Relaxed structures: GaSb/In0.5625Al0.4375As0.3125Sb0.6875 on GaSb(001)

Each layer is strained to the substrate's lattice, and an alloy is one quasirandom cell.

A superlattice of the two layers (Al11As9Ga24In13Sb39), relaxed in r2SCAN:
96
Lattice="8.6394 0 0 0 8.6394 0 0 0 37.3097" pbc="T T T"
Ga 0.054 0.124 0.688
Ga 0.025 4.201 0.653
Ga 4.292 0.049 0.77
Ga 4.317 4.274 0.766
Sb 6.51 0.054 2.225
Sb 6.516 4.272 2.234
Sb 2.151 0.036 2.305
Sb 2.143 4.292 2.267
Ga 6.512 6.486 3.728
Ga 2.157 2.174 3.846
Ga 6.492 2.16 3.822
Ga 2.139 6.474 3.784
Sb 4.337 6.479 5.283
Sb 8.631 6.479 5.33
Sb 4.329 2.166 5.351
Sb 8.638 2.164 5.366
Ga 4.326 4.336 6.863
Ga 8.636 4.329 6.882
Ga 4.324 8.628 6.858
Ga 8.638 8.633 6.877
Sb 2.165 4.328 8.409
Sb 6.477 4.326 8.411
Sb 2.163 8.633 8.405
Sb 6.479 8.635 8.408
Ga 2.16 2.158 9.947
Ga 6.48 2.161 9.942
Ga 6.48 6.48 9.947
Ga 2.159 6.483 9.952
Sb 4.326 2.156 11.481
Sb 8.633 2.163 11.493
Sb 4.324 6.483 11.477
Sb 8.634 6.477 11.486
Ga 4.32 4.324 13.005
Ga 8.636 4.327 13.04
Ga 4.334 8.635 13.019
Ga 8.622 8.632 13.025
Sb 2.162 8.629 14.523
Sb 2.179 4.326 14.552
Sb 6.456 4.335 14.566
Sb 6.473 8.621 14.594
Ga 2.177 2.139 16.047
Ga 6.455 2.173 16.091
Ga 2.187 6.497 16.085
Ga 6.445 6.462 16.166
Sb 4.294 2.132 17.629
Sb 0.017 2.216 17.552
Sb 0.036 6.416 17.616
Sb 4.272 6.506 17.731
Al 0.13 4.285 19.181
Al 4.181 4.269 19.189
In 0.007 0.026 19.276
Al 4.294 0.053 19.303
As 2.149 4.184 20.641
Sb 6.481 4.285 20.555
As 6.369 0.047 20.68
As 2.252 0.127 20.738
In 2.189 6.456 22.073
Al 2.114 2.172 22.184
In 6.421 6.539 22.184
In 6.517 2.117 22.322
As 0.143 2.149 23.707
Sb 0.025 6.497 23.788
Sb 4.184 2.23 23.893
Sb 4.264 6.389 23.916
In 0.093 0.115 25.403
In 0.072 4.211 25.383
Al 4.258 4.316 25.529
In 4.254 8.622 25.559
Sb 6.433 4.32 27.01
Sb 6.54 8.628 27.129
Sb 2.211 4.335 27.218
Sb 2.112 8.613 27.324
Al 2.183 2.173 28.759
In 6.431 2.196 28.785
In 6.561 6.429 28.868
Al 2.068 6.452 28.87
Sb 0.09 2.264 30.335
As 0.121 6.382 30.388
Sb 4.206 2.141 30.453
Sb 4.209 6.497 30.483
Al 0.152 4.406 31.878
In 0.044 8.582 31.901
Al 4.16 4.294 31.985
Al 4.272 0.03 32.066
As 6.421 0.019 33.329
Sb 6.51 4.324 33.264
As 2.116 4.228 33.417
As 2.21 0.102 33.477
Al 2.061 2.167 34.905
In 2.171 6.473 34.871
In 6.456 6.563 34.904
In 6.594 2.101 34.962
As 0.123 2.143 36.496
Sb 4.232 2.161 36.487
Sb 0.006 6.5 36.598
Sb 4.306 6.484 36.642
